Relaxed point defects in SrY2Se4 (Pnma)

Each is one defect in a periodic cell, named by the atoms that it adds and removes. Nearby atoms may have rearranged, and its site needn't be the most stable one. Unless it was free, the lattice is the bulk crystal's, which may come from another functional.

Se in place of one Y atom (Se49Sr12Y23, charge -2, atomic moments summing to 0.7 μB), loosely relaxed in r2SCAN+rVV10:
84
Lattice="0 -12.381 0 -12.5242 0 0 0 0 -14.9015" pbc="T T T"
Se -10.889 -9.278 -14.498
Se -10.898 -5.188 -14.516
Se -10.886 -1.03 -14.506
Se -7.367 -5.153 -13.754
Se -7.396 -9.26 -13.739
Se -7.402 -1.023 -13.746
Y -1.012 -9.333 -13.391
Y -1.027 -5.135 -13.426
Y -1.003 -0.969 -13.383
Y -5.435 -7.221 -13.26
Y -5.453 -3.058 -13.253
Y -5.492 -11.338 -13.221
Sr -9.539 -3.176 -12.591
Sr -9.493 -7.203 -12.43
Se -3.673 -5.14 -12.354
Sr -9.658 -11.279 -12.331
Se -3.682 -9.279 -12.329
Se -3.679 -1.001 -12.327
Se -0.297 -11.337 -11.659
Se -0.316 -7.195 -11.714
Se -0.293 -3.082 -11.677
Se -6.585 -11.325 -10.655
Se -6.491 -7.17 -10.661
Se -6.466 -3.083 -10.641
Se -9.748 -1.222 -10.391
Se -9.886 -9.148 -10.115
Se -9.938 -5.113 -10.039
Sr -3.008 -11.295 -9.907
Sr -3.195 -7.195 -9.881
Sr -3.21 -3.092 -9.92
Y -11.697 -7.274 -9.117
Y -7.363 -9.239 -8.973
Y -11.61 -2.914 -9.031
Y -7.307 -5.131 -8.949
Y -7.328 -1.003 -8.934
Se -1.159 -9.168 -8.617
Se -1.056 -5.083 -8.645
Se -1.214 -1.065 -8.556
Se -10.849 -0.004 -8.327
Se -4.66 -9.272 -7.9
Se -4.611 -5.138 -7.874
Se -4.627 -1.008 -7.901
Se -7.894 -11.302 -7.001
Se -7.911 -7.184 -7.014
Se -7.924 -3.075 -7.027
Se -11.413 -7.214 -6.278
Se -11.44 -3.148 -6.191
Se -11.454 -11.352 -6.066
Y -5.222 -11.322 -6.008
Y -5.248 -7.218 -6.01
Y -5.242 -3.069 -6
Y -0.877 -9.246 -5.907
Y -0.85 -5.176 -5.852
Y -0.846 -1.056 -5.791
Sr -9.318 -1.028 -5.052
Sr -9.292 -9.265 -5.007
Sr -9.314 -5.157 -5
Se -2.6 -11.34 -4.861
Se -2.614 -7.218 -4.845
Se -2.617 -3.105 -4.843
Se -5.968 -5.141 -4.252
Se -5.958 -9.271 -4.234
Se -5.96 -1.01 -4.243
Se -12.225 -9.302 -3.265
Se -12.256 -5.173 -3.217
Se -12.286 -1.049 -3.176
Se -8.855 -11.346 -2.601
Se -8.862 -7.215 -2.586
Se -8.867 -3.087 -2.592
Sr -3.016 -9.284 -2.452
Sr -3.009 -5.154 -2.437
Sr -3.023 -1.021 -2.435
Y -7.078 -5.15 -1.666
Y -7.084 -9.284 -1.643
Y -7.085 -1.022 -1.65
Y -11.51 -11.347 -1.479
Y -11.542 -7.248 -1.495
Y -11.534 -3.101 -1.478
Se -5.151 -7.215 -1.182
Se -5.15 -3.088 -1.177
Se -5.155 -11.341 -1.149
Se -1.65 -11.337 -0.467
Se -1.655 -7.23 -0.435
Se -1.657 -3.079 -0.422

Se in place of one Y atom (Se49Sr12Y23, charge -4, atomic moments summing to 0.7 μB), relaxed in r2SCAN+rVV10:
84
Lattice="0 -12.381 0 -12.5242 0 0 0 0 -14.9015" pbc="T T T"
Se -10.84 -9.249 -14.47
Se -10.86 -5.118 -14.455
Se -10.872 -1.01 -14.457
Se -7.397 -9.23 -13.795
Se -7.373 -5.12 -13.838
Se -7.399 -1 -13.828
Y -0.98 -9.294 -13.41
Y -0.998 -5.139 -13.433
Y -1.003 -0.942 -13.414
Y -5.471 -7.195 -13.276
Y -5.486 -3.043 -13.311
Y -5.522 -11.3 -13.248
Se -3.681 -9.252 -12.378
Sr -9.476 -7.182 -12.407
Se -3.681 -5.134 -12.427
Sr -9.479 -3.08 -12.39
Se -3.703 -0.966 -12.403
Sr -9.667 -11.363 -12.238
Se -0.309 -11.308 -11.698
Se -0.26 -7.201 -11.738
Se -0.409 -3.058 -11.677
Se -6.677 -11.317 -10.731
Se -6.537 -7.141 -10.698
Se -6.541 -3.071 -10.71
Se -9.855 -9.199 -10.148
Sr -3.319 -3.067 -10.071
Se -9.945 -1.155 -10.089
Se -9.954 -5.115 -10.011
Sr -3.009 -11.25 -9.937
Sr -3.144 -7.208 -9.918
Y -11.629 -7.373 -9.071
Y -11.863 -2.993 -9.062
Y -7.347 -9.234 -8.986
Y -7.423 -0.998 -8.961
Y -7.325 -5.095 -8.923
Se -0.971 -5.356 -8.758
Se -0.835 -0.625 -8.68
Se -1.161 -9.182 -8.606
Se -4.721 -0.822 -8.102
Se -4.657 -9.229 -7.962
Se -4.623 -5.184 -7.991
Se -2.137 -2.751 -7.362
Se -7.888 -11.281 -7.034
Se -7.871 -7.175 -7.019
Se -7.674 -3.042 -6.972
Se -11.381 -7.138 -6.253
Se -11.247 -3.06 -6.274
Se -11.333 -11.293 -6.188
Y -5.212 -11.288 -6.078
Y -4.794 -2.97 -6.121
Y -5.171 -7.168 -6.028
Y -0.708 -9.298 -5.899
Y -0.869 -4.959 -5.914
Y -0.723 -0.969 -5.808
Sr -9.261 -0.953 -5.059
Sr -9.321 -9.257 -5.046
Sr -9.24 -5.102 -5.045
Se -2.569 -11.311 -4.901
Se -2.528 -7.162 -4.902
Se -2.476 -3.078 -4.353
Se -5.901 -9.237 -4.27
Se -5.835 -5.043 -4.323
Se -5.832 -0.999 -4.307
Se -12.209 -9.225 -3.185
Se -12.133 -5.141 -3.246
Se -12.142 -0.992 -3.172
Se -8.785 -11.309 -2.601
Se -8.79 -7.174 -2.609
Se -8.794 -3.047 -2.6
Sr -2.937 -9.239 -2.529
Sr -2.939 -5.191 -2.372
Sr -2.956 -0.94 -2.385
Y -6.969 -5.111 -1.763
Y -7.019 -9.246 -1.687
Y -6.978 -0.992 -1.736
Y -11.436 -11.299 -1.464
Y -11.453 -7.179 -1.476
Y -11.471 -3.073 -1.476
Se -5.095 -11.288 -1.166
Se -5.088 -7.202 -1.192
Se -5.077 -3.053 -1.19
Se -1.592 -11.29 -0.482
Se -1.589 -7.21 -0.437
Se -1.591 -3.059 -0.409

Sr in place of one Se atom (Se47Sr13Y24, charge +2), loosely relaxed in r2SCAN+rVV10:
84
Lattice="0 -12.381 0 -12.5242 0 0 0 0 -14.9015" pbc="T T T"
Se -10.907 -9.276 -14.469
Se -10.909 -1.036 -14.471
Se -10.913 -5.157 -14.431
Y -4.567 -11.335 -14.011
Se -7.141 -9.54 -13.699
Se -7.363 -5.161 -13.704
Se -7.164 -0.817 -13.727
Y -1.061 -5.156 -13.388
Y -1.026 -1.078 -13.352
Y -1.024 -9.232 -13.342
Y -5.446 -7.239 -13.223
Y -5.444 -3.091 -13.233
Sr -9.781 -11.346 -12.559
Sr -9.478 -7.233 -12.47
Sr -9.478 -3.08 -12.476
Se -3.678 -9.352 -12.174
Se -3.709 -5.161 -12.239
Se -3.676 -0.969 -12.189
Se -0.286 -11.347 -11.638
Se -0.296 -7.199 -11.631
Se -0.302 -3.106 -11.634
Sr -6.217 -11.461 -11.34
Se -6.624 -7.39 -10.658
Se -6.621 -2.888 -10.658
Se -9.922 -9.311 -10.109
Se -9.898 -5.151 -10.098
Se -9.925 -1.004 -10.106
Sr -3.189 -7.22 -9.852
Sr -3.191 -3.086 -9.853
Sr -2.881 -11.337 -9.735
Y -11.624 -7.196 -9.053
Y -11.639 -3.115 -9.059
Y -11.603 -11.346 -9.014
Y -7.254 -5.149 -9.017
Y -7.455 -9.261 -8.706
Y -7.481 -1.047 -8.676
Se -1.027 -9.254 -8.586
Se -1.066 -5.16 -8.61
Se -1.036 -1.055 -8.585
Se -4.693 -9.343 -7.977
Se -4.703 -0.962 -7.986
Se -4.624 -5.153 -7.939
Se -7.959 -7.141 -7.018
Se -7.958 -3.18 -7.001
Se -8.024 -11.336 -6.883
Se -11.428 -11.347 -6.201
Se -11.405 -7.225 -6.231
Se -11.405 -3.089 -6.235
Y -5.294 -11.343 -5.974
Y -5.253 -7.204 -6.014
Y -5.248 -3.105 -6.017
Y -0.824 -9.279 -5.79
Y -0.817 -5.155 -5.811
Y -0.822 -1.033 -5.791
Se -2.631 -11.348 -4.932
Sr -9.337 -9.263 -4.898
Se -2.618 -7.208 -4.913
Sr -9.327 -5.157 -4.925
Se -2.617 -3.104 -4.915
Sr -9.347 -1.044 -4.894
Se -6.074 -9.219 -4.303
Se -6.076 -1.092 -4.31
Se -5.946 -5.155 -4.231
Se -12.307 -9.282 -3.16
Se -12.284 -5.159 -3.188
Se -12.307 -1.034 -3.158
Sr -3.022 -9.231 -2.554
Sr -3.021 -1.081 -2.554
Se -8.931 -11.349 -2.511
Se -8.89 -7.21 -2.507
Se -8.893 -3.112 -2.511
Sr -3.047 -5.157 -2.449
Se -5.162 -11.351 -1.725
Y -7.113 -1.048 -1.653
Y -7.116 -9.276 -1.637
Y -7.065 -5.162 -1.634
Y -11.563 -11.347 -1.466
Y -11.557 -7.194 -1.436
Y -11.556 -3.121 -1.436
Se -5.153 -7.26 -1.14
Se -5.153 -3.068 -1.149
Se -1.695 -7.23 -0.371
Se -1.696 -3.082 -0.373
Se -1.853 -11.342 -0.302

Sr in place of one Se atom (Se47Sr13Y24, charge +4), loosely relaxed in r2SCAN+rVV10:
84
Lattice="0 -12.381 0 -12.5242 0 0 0 0 -14.9015" pbc="T T T"
Se -10.923 -9.242 -14.498
Se -10.922 -5.142 -14.454
Se -10.922 -1.016 -14.493
Y -4.68 -11.263 -13.97
Se -7.353 -5.156 -13.706
Se -7.148 -0.81 -13.731
Se -7.094 -9.584 -13.627
Y -1.054 -5.138 -13.393
Y -1.014 -1.038 -13.367
Y -1.029 -9.213 -13.342
Y -5.429 -3.134 -13.287
Y -5.417 -7.243 -13.236
Sr -9.757 -11.291 -12.677
Sr -9.495 -7.196 -12.495
Sr -9.524 -3.087 -12.518
Se -3.684 -9.343 -12.155
Se -3.704 -5.135 -12.236
Se -3.717 -0.928 -12.189
Se -0.231 -11.329 -11.65
Se -0.275 -7.179 -11.637
Se -0.288 -3.066 -11.646
Sr -6.335 -12.283 -11.023
Se -6.607 -7.281 -10.679
Se -6.662 -2.917 -10.639
Se -9.843 -9.306 -10.154
Se -9.768 -0.922 -10.155
Se -9.887 -5.114 -10.089
Sr -3.165 -7.192 -9.856
Sr -3.143 -3.088 -9.852
Sr -2.813 -11.281 -9.796
Y -11.605 -7.175 -9.068
Y -11.649 -3.101 -9.081
Y -11.546 -11.308 -9.023
Y -7.252 -5.172 -8.983
Y -7.442 -9.025 -8.716
Se -0.988 -9.234 -8.604
Se -1.046 -5.137 -8.628
Se -1.014 -1.015 -8.61
Y -7.627 -1.394 -8.407
Se -4.854 -0.911 -8.161
Se -4.722 -9.335 -8.038
Se -4.613 -5.136 -7.915
Se -8.013 -11.324 -7.192
Se -7.968 -7.093 -6.961
Se -7.984 -3.395 -6.794
Se -11.412 -3.071 -6.261
Se -11.398 -11.337 -6.208
Se -11.416 -7.22 -6.242
Y -5.32 -11.32 -6.034
Y -5.223 -7.212 -5.983
Y -5.209 -3.154 -5.944
Y -0.829 -9.281 -5.808
Y -0.835 -5.147 -5.829
Y -0.819 -1.007 -5.812
Se -2.664 -11.347 -4.99
Sr -9.356 -9.272 -4.9
Se -2.611 -7.212 -4.919
Se -2.606 -3.071 -4.914
Sr -9.464 -5.203 -4.808
Sr -9.435 -1.049 -4.821
Se -6.152 -1.054 -4.388
Se -6.137 -9.251 -4.332
Se -5.921 -5.179 -4.203
Se -12.333 -9.27 -3.177
Se -12.321 -5.138 -3.197
Se -12.323 -1.015 -3.171
Sr -3.02 -9.232 -2.552
Se -8.944 -11.351 -2.498
Se -8.91 -7.225 -2.481
Se -8.907 -3.113 -2.488
Sr -2.997 -1.053 -2.535
Sr -3.046 -5.155 -2.443
Se -5.166 -11.349 -1.709
Y -7.108 -1.056 -1.702
Y -7.138 -9.285 -1.62
Y -7.082 -5.174 -1.628
Y -11.598 -11.319 -1.48
Y -11.594 -7.182 -1.45
Y -11.585 -3.104 -1.442
Se -5.164 -3.064 -1.18
Se -5.175 -7.275 -1.147
Se -1.72 -7.213 -0.359
Se -1.715 -3.056 -0.359
Se -1.886 -11.316 -0.29

Sr in place of one Se atom (Se47Sr13Y24, charge +3, atomic moments summing to 0.4 μB), loosely relaxed in r2SCAN+rVV10:
84
Lattice="0 -12.381 0 -12.5242 0 0 0 0 -14.9015" pbc="T T T"
Se -10.912 -9.252 -14.487
Se -10.908 -1.026 -14.492
Se -10.916 -5.147 -14.442
Y -4.653 -11.295 -13.996
Se -7.177 -0.832 -13.76
Se -7.366 -5.168 -13.708
Se -7.095 -9.613 -13.631
Y -1.057 -5.147 -13.397
Y -0.999 -1.051 -13.377
Y -1.029 -9.224 -13.348
Y -5.449 -3.13 -13.253
Y -5.439 -7.251 -13.209
Sr -9.757 -11.31 -12.62
Sr -9.488 -7.219 -12.471
Sr -9.505 -3.079 -12.495
Se -3.695 -9.375 -12.159
Se -3.709 -5.151 -12.239
Se -3.666 -0.963 -12.232
Se -0.272 -11.333 -11.65
Se -0.295 -7.189 -11.638
Se -0.308 -3.082 -11.648
Sr -6.225 -12.065 -11.173
Se -6.621 -7.308 -10.662
Se -6.657 -2.842 -10.645
Se -9.902 -9.31 -10.13
Se -9.9 -5.126 -10.095
Se -9.885 -0.964 -10.128
Sr -2.85 -11.299 -9.762
Sr -3.192 -7.207 -9.846
Sr -3.177 -3.079 -9.849
Y -11.614 -7.182 -9.065
Y -11.648 -3.101 -9.077
Y -11.595 -11.321 -9.027
Y -7.269 -5.142 -8.997
Y -7.431 -9.202 -8.746
Se -1.014 -9.229 -8.602
Se -1.063 -5.144 -8.626
Se -1.041 -1.037 -8.602
Y -7.611 -1.171 -8.483
Se -4.803 -0.911 -8.087
Se -4.693 -9.345 -7.994
Se -4.633 -5.139 -7.93
Se -7.959 -7.138 -7.02
Se -8.035 -11.308 -6.924
Se -7.977 -3.285 -6.89
Se -11.416 -3.079 -6.255
Se -11.43 -11.339 -6.216
Se -11.414 -7.216 -6.243
Y -5.298 -11.32 -5.987
Y -5.256 -7.211 -6.006
Y -5.233 -3.114 -6.001
Y -0.83 -9.274 -5.805
Y -0.83 -5.148 -5.823
Y -0.825 -1.016 -5.806
Se -2.642 -11.344 -4.947
Sr -9.348 -9.256 -4.908
Se -2.623 -7.207 -4.925
Sr -9.387 -5.189 -4.887
Se -2.618 -3.08 -4.921
Sr -9.407 -1.039 -4.858
Se -6.09 -9.225 -4.291
Se -6.099 -1.072 -4.345
Se -5.933 -5.158 -4.227
Se -12.317 -9.274 -3.171
Se -12.296 -5.148 -3.201
Se -12.312 -1.022 -3.167
Sr -3.028 -9.225 -2.556
Se -8.94 -11.349 -2.505
Se -8.897 -7.216 -2.496
Sr -3.049 -5.154 -2.455
Se -8.899 -3.121 -2.515
Sr -3.008 -1.066 -2.541
Se -5.169 -11.354 -1.707
Y -7.117 -1.064 -1.704
Y -7.14 -9.283 -1.621
Y -7.069 -5.172 -1.64
Y -11.588 -11.329 -1.469
Y -11.573 -7.182 -1.448
Y -11.566 -3.115 -1.448
Se -5.16 -3.066 -1.156
Se -5.173 -7.276 -1.126
Se -1.709 -7.223 -0.37
Se -1.701 -3.065 -0.372
Se -1.869 -11.323 -0.306

Y in place of one Se atom (Se47Sr12Y25, charge +1), loosely relaxed in r2SCAN+rVV10:
84
Lattice="0 -12.381 0 -12.5242 0 0 0 0 -14.9015" pbc="T T T"
Se -10.891 -9.247 -14.478
Se -10.905 -5.141 -14.458
Se -10.893 -0.999 -14.456
Y -4.87 -11.217 -13.711
Se -7.21 -9.428 -13.695
Se -7.39 -5.167 -13.74
Se -7.227 -0.857 -13.676
Y -1.019 -9.212 -13.372
Y -1.041 -5.135 -13.407
Y -1.025 -1.022 -13.387
Y -5.443 -7.225 -13.23
Y -5.468 -3.162 -13.228
Sr -9.633 -11.264 -12.543
Sr -9.463 -7.214 -12.459
Sr -9.533 -3.09 -12.495
Se -3.681 -5.141 -12.259
Se -3.626 -9.225 -12.187
Se -3.67 -1.004 -12.193
Se -0.278 -11.315 -11.659
Se -0.268 -7.168 -11.652
Se -0.295 -3.076 -11.658
Y -6.223 -0.246 -11.091
Se -6.595 -7.263 -10.665
Se -6.686 -3.026 -10.651
Se -9.92 -0.984 -10.155
Se -9.915 -9.272 -10.095
Se -9.919 -5.12 -10.077
Sr -3.207 -7.178 -9.852
Sr -3.143 -3.095 -9.862
Sr -2.974 -11.238 -9.806
Y -11.62 -11.309 -9.051
Y -11.622 -7.182 -9.063
Y -11.67 -3.078 -9.076
Y -7.279 -9.417 -8.986
Y -7.304 -5.181 -8.918
Se -1.031 -9.231 -8.603
Se -1.072 -5.14 -8.613
Y -7.608 -1.139 -8.571
Se -1.077 -1.002 -8.603
Se -4.791 -0.952 -8.14
Se -4.615 -9.291 -7.93
Se -4.629 -5.132 -7.92
Se -7.925 -7.298 -7.085
Se -8.003 -11.305 -6.916
Se -7.972 -3.249 -6.869
Se -11.413 -3.072 -6.258
Se -11.422 -11.326 -6.234
Se -11.41 -7.208 -6.24
Y -5.292 -11.326 -6.022
Y -5.273 -7.22 -6.008
Y -5.24 -3.103 -6.01
Y -0.832 -9.265 -5.797
Y -0.825 -5.14 -5.812
Y -0.807 -1.007 -5.802
Sr -9.291 -9.268 -4.963
Se -2.634 -11.345 -4.94
Se -2.616 -7.195 -4.898
Sr -9.338 -5.197 -4.932
Se -2.611 -3.068 -4.914
Sr -9.318 -1.026 -4.906
Se -6.026 -9.258 -4.279
Se -6.025 -1.051 -4.302
Se -5.921 -5.146 -4.23
Se -12.303 -9.271 -3.176
Se -12.269 -5.128 -3.198
Se -12.29 -1.007 -3.171
Se -8.922 -11.343 -2.508
Sr -3.036 -9.241 -2.514
Se -8.879 -7.206 -2.533
Sr -3.043 -5.14 -2.455
Se -8.871 -3.091 -2.528
Sr -3.022 -1.032 -2.512
Y -7.063 -5.15 -1.651
Y -7.116 -9.27 -1.635
Y -7.084 -1.016 -1.644
Se -5.161 -11.342 -1.536
Y -11.546 -7.187 -1.459
Y -11.576 -11.32 -1.449
Y -11.531 -3.082 -1.448
Se -5.15 -7.235 -1.153
Se -5.152 -3.061 -1.136
Se -1.677 -7.194 -0.399
Se -1.674 -3.055 -0.393
Se -1.824 -11.314 -0.306

Y in place of one Se atom (Se47Sr12Y25, charge +3), loosely relaxed in r2SCAN+rVV10:
84
Lattice="0 -12.381 0 -12.5242 0 0 0 0 -14.9015" pbc="T T T"
Se -10.895 -9.277 -14.443
Se -10.92 -5.157 -14.414
Se -10.901 -1.035 -14.448
Y -4.418 -11.31 -14.124
Se -7.364 -5.173 -13.704
Se -7.171 -0.808 -13.707
Se -7.091 -9.636 -13.63
Y -1.064 -5.156 -13.375
Y -1.005 -9.229 -13.307
Y -1.002 -1.079 -13.327
Y -5.438 -7.243 -13.211
Y -5.435 -3.125 -13.243
Sr -9.812 -11.347 -12.503
Sr -9.506 -3.091 -12.456
Sr -9.505 -7.221 -12.444
Se -3.715 -5.168 -12.227
Se -3.728 -0.914 -12.166
Se -3.734 -9.426 -12.114
Y -6.117 -11.568 -11.656
Se -0.309 -11.35 -11.604
Se -0.32 -7.197 -11.6
Se -0.335 -3.105 -11.604
Se -6.629 -7.343 -10.684
Se -6.61 -2.883 -10.701
Se -9.931 -9.308 -10.093
Se -9.912 -5.146 -10.096
Se -9.949 -1.007 -10.093
Sr -3.181 -7.215 -9.823
Sr -3.18 -3.087 -9.828
Sr -2.886 -11.333 -9.648
Y -11.601 -11.346 -8.981
Y -11.622 -7.189 -9.022
Y -7.266 -5.126 -9.021
Y -11.638 -3.116 -9.027
Y -7.418 -9.246 -8.79
Y -7.441 -1.005 -8.782
Se -1.019 -9.244 -8.563
Se -1.068 -5.158 -8.584
Se -1.032 -1.057 -8.56
Se -4.699 -9.338 -7.972
Se -4.704 -0.947 -7.985
Se -4.638 -5.146 -7.944
Se -7.957 -7.151 -7.07
Se -7.96 -3.134 -7.066
Se -8.009 -11.319 -6.978
Se -11.417 -11.346 -6.177
Se -11.398 -7.214 -6.207
Se -11.402 -3.097 -6.209
Y -5.301 -11.334 -5.965
Y -5.271 -7.196 -6.018
Y -5.267 -3.101 -6.031
Y -0.811 -9.273 -5.77
Y -0.821 -5.155 -5.787
Y -0.814 -1.035 -5.77
Se -2.632 -11.344 -4.941
Sr -9.327 -9.254 -4.925
Se -2.634 -7.209 -4.92
Sr -9.3 -5.153 -4.95
Se -2.634 -3.102 -4.921
Sr -9.336 -1.048 -4.933
Se -6.106 -9.207 -4.305
Se -6.112 -1.094 -4.33
Se -5.98 -5.149 -4.242
Se -12.314 -5.159 -3.156
Se -12.309 -9.283 -3.138
Se -12.31 -1.031 -3.136
Sr -3.013 -9.223 -2.574
Sr -3.005 -1.09 -2.571
Se -8.913 -11.353 -2.527
Se -8.899 -7.216 -2.495
Se -8.905 -3.114 -2.508
Sr -3.048 -5.161 -2.444
Se -5.166 -11.357 -1.783
Y -7.118 -1.061 -1.683
Y -7.124 -9.286 -1.637
Y -7.081 -5.168 -1.635
Y -11.528 -11.346 -1.463
Y -11.566 -7.195 -1.422
Y -11.566 -3.121 -1.424
Se -5.166 -3.061 -1.15
Se -5.171 -7.281 -1.125
Se -1.789 -11.338 -0.316
Se -1.712 -7.247 -0.338
Se -1.714 -3.069 -0.343

Y in place of one Se atom (Se47Sr12Y25, charge +5), loosely relaxed in r2SCAN+rVV10:
84
Lattice="0 -12.381 0 -12.5242 0 0 0 0 -14.9015" pbc="T T T"
Se -10.895 -9.221 -14.507
Se -10.9 -5.129 -14.469
Se -10.877 -0.998 -14.491
Y -4.705 -11.19 -13.93
Se -7.34 -5.142 -13.704
Se -7.097 -0.836 -13.704
Se -7.099 -9.556 -13.622
Y -1.019 -5.133 -13.395
Y -5.316 -3.253 -13.419
Y -0.95 -1.016 -13.395
Y -0.994 -9.189 -13.349
Y -5.421 -7.251 -13.203
Sr -9.694 -11.243 -12.667
Sr -9.501 -7.179 -12.477
Sr -9.547 -3.097 -12.536
Se -3.642 -9.283 -12.17
Se -3.663 -5.148 -12.224
Se -3.718 -0.943 -12.214
Se -0.217 -11.322 -11.658
Se -0.24 -7.157 -11.636
Se -0.272 -3.039 -11.647
Y -6.224 -0.578 -11.13
Se -6.652 -3.111 -10.671
Se -6.605 -7.266 -10.647
Se -9.63 -0.853 -10.2
Se -9.845 -9.282 -10.129
Se -9.884 -5.076 -10.071
Sr -2.84 -11.213 -9.84
Sr -3.159 -7.17 -9.837
Sr -3.103 -3.097 -9.842
Y -11.586 -7.168 -9.063
Y -11.672 -3.103 -9.073
Y -11.562 -11.28 -9.041
Y -7.299 -5.239 -8.876
Y -7.399 -9.106 -8.741
Se -0.983 -9.211 -8.612
Se -1.045 -5.125 -8.624
Se -1.044 -0.994 -8.63
Se -5.007 -0.687 -8.479
Y -7.717 -1.273 -8.258
Se -4.675 -9.277 -7.988
Se -4.63 -5.095 -7.894
Se -8.05 -11.266 -7.01
Se -7.959 -7.178 -6.946
Se -7.975 -3.396 -6.763
Se -11.405 -3.053 -6.269
Se -11.423 -11.331 -6.227
Se -11.418 -7.205 -6.242
Y -5.304 -11.262 -6.017
Y -5.196 -7.24 -5.988
Y -0.834 -9.268 -5.813
Y -0.833 -5.134 -5.821
Y -5.249 -3.258 -5.832
Y -0.821 -0.997 -5.826
Se -2.665 -11.349 -4.995
Sr -9.383 -9.268 -4.88
Se -2.597 -7.198 -4.908
Se -2.614 -3.053 -4.925
Sr -9.469 -5.21 -4.806
Sr -9.491 -1.023 -4.775
Se -6.135 -1.036 -4.433
Se -6.085 -9.241 -4.291
Se -5.934 -5.258 -4.166
Se -12.326 -9.267 -3.182
Se -12.313 -5.113 -3.197
Se -12.326 -0.999 -3.171
Se -8.934 -11.345 -2.474
Sr -3.022 -9.223 -2.546
Se -8.907 -7.235 -2.487
Se -8.899 -3.103 -2.489
Sr -2.974 -1.033 -2.529
Sr -3.022 -5.163 -2.442
Y -7.088 -1.045 -1.755
Se -5.158 -11.353 -1.671
Y -7.127 -9.274 -1.606
Y -7.114 -5.197 -1.617
Y -11.597 -11.3 -1.471
Y -11.588 -7.173 -1.462
Y -11.579 -3.086 -1.446
Se -5.166 -3.076 -1.265
Se -5.167 -7.266 -1.109
Se -1.698 -7.195 -0.363
Se -1.881 -11.3 -0.269
Se -1.724 -3.043 -0.342

Y in place of one Se atom (Se47Sr12Y25, charge -1), loosely relaxed in r2SCAN+rVV10:
84
Lattice="0 -12.381 0 -12.5242 0 0 0 0 -14.9015" pbc="T T T"
Se -10.896 -5.159 -14.489
Se -10.871 -9.272 -14.442
Se -10.874 -1.039 -14.448
Se -7.412 -9.295 -13.706
Se -7.397 -5.159 -13.72
Se -7.411 -1.017 -13.713
Y -1.028 -5.16 -13.456
Y -1.012 -9.315 -13.424
Y -1.014 -1.004 -13.424
Y -5.462 -7.228 -13.266
Y -5.468 -3.088 -13.266
Y -5.477 -11.347 -13.244
Sr -9.546 -3.101 -12.455
Sr -9.564 -11.352 -12.408
Sr -9.543 -7.223 -12.445
Se -3.68 -9.292 -12.342
Se -3.688 -5.158 -12.344
Se -3.683 -1.025 -12.342
Se -0.308 -7.213 -11.698
Se -0.315 -3.101 -11.7
Se -0.284 -11.344 -11.627
Se -6.569 -7.278 -10.682
Se -6.566 -3.035 -10.679
Se -6.591 -11.349 -10.636
Se -9.977 -9.311 -9.998
Se -9.939 -5.166 -10.038
Se -9.974 -1.038 -10.009
Sr -3.247 -11.353 -9.922
Sr -3.237 -7.235 -9.935
Sr -3.245 -3.098 -9.94
Y -11.72 -7.234 -9.078
Y -11.724 -3.121 -9.085
Y -7.253 -5.154 -9.01
Y -11.715 -11.379 -8.904
Y -7.351 -9.292 -8.901
Y -7.356 -1.019 -8.898
Se -1.158 -9.295 -8.69
Se -1.166 -1.056 -8.713
Se -1.132 -5.172 -8.612
Se -4.66 -9.316 -7.87
Se -4.593 -5.161 -7.938
Se -4.665 -1.008 -7.871
Se -7.843 -7.132 -7.076
Se -7.848 -3.176 -7.072
Se -8.186 -11.337 -6.907
Se -11.377 -7.285 -6.281
Se -11.385 -3.03 -6.287
Y -5.274 -11.349 -5.97
Y -5.185 -7.185 -6.011
Y -5.187 -3.133 -6.01
Y -0.989 -9.256 -5.91
Y -0.989 -1.062 -5.943
Y -0.773 -5.156 -5.797
Sr -8.838 -8.948 -4.981
Sr -9.364 -5.152 -4.998
Sr -8.858 -1.342 -4.98
Y -11.089 -11.34 -4.937
Se -2.659 -11.347 -4.833
Se -2.593 -7.173 -4.835
Se -2.591 -3.131 -4.834
Se -5.897 -9.248 -4.201
Se -5.981 -5.16 -4.242
Se -5.9 -1.07 -4.207
Se -12.163 -9.336 -3.31
Se -12.155 -0.974 -3.328
Se -12.191 -5.159 -3.217
Se -8.894 -11.354 -2.755
Se -8.841 -7.187 -2.519
Se -8.84 -3.124 -2.522
Sr -3.067 -1.022 -2.45
Sr -3.06 -9.29 -2.446
Sr -3.024 -5.154 -2.434
Y -7.117 -9.289 -1.588
Y -7.047 -5.154 -1.624
Y -7.11 -1.017 -1.598
Y -11.508 -7.251 -1.474
Y -11.505 -3.066 -1.476
Y -11.473 -11.335 -1.413
Se -5.179 -11.344 -1.162
Se -5.148 -7.248 -1.164
Se -5.147 -3.073 -1.164
Se -1.65 -11.349 -0.465
Se -1.637 -7.24 -0.46
Se -1.634 -3.068 -0.464
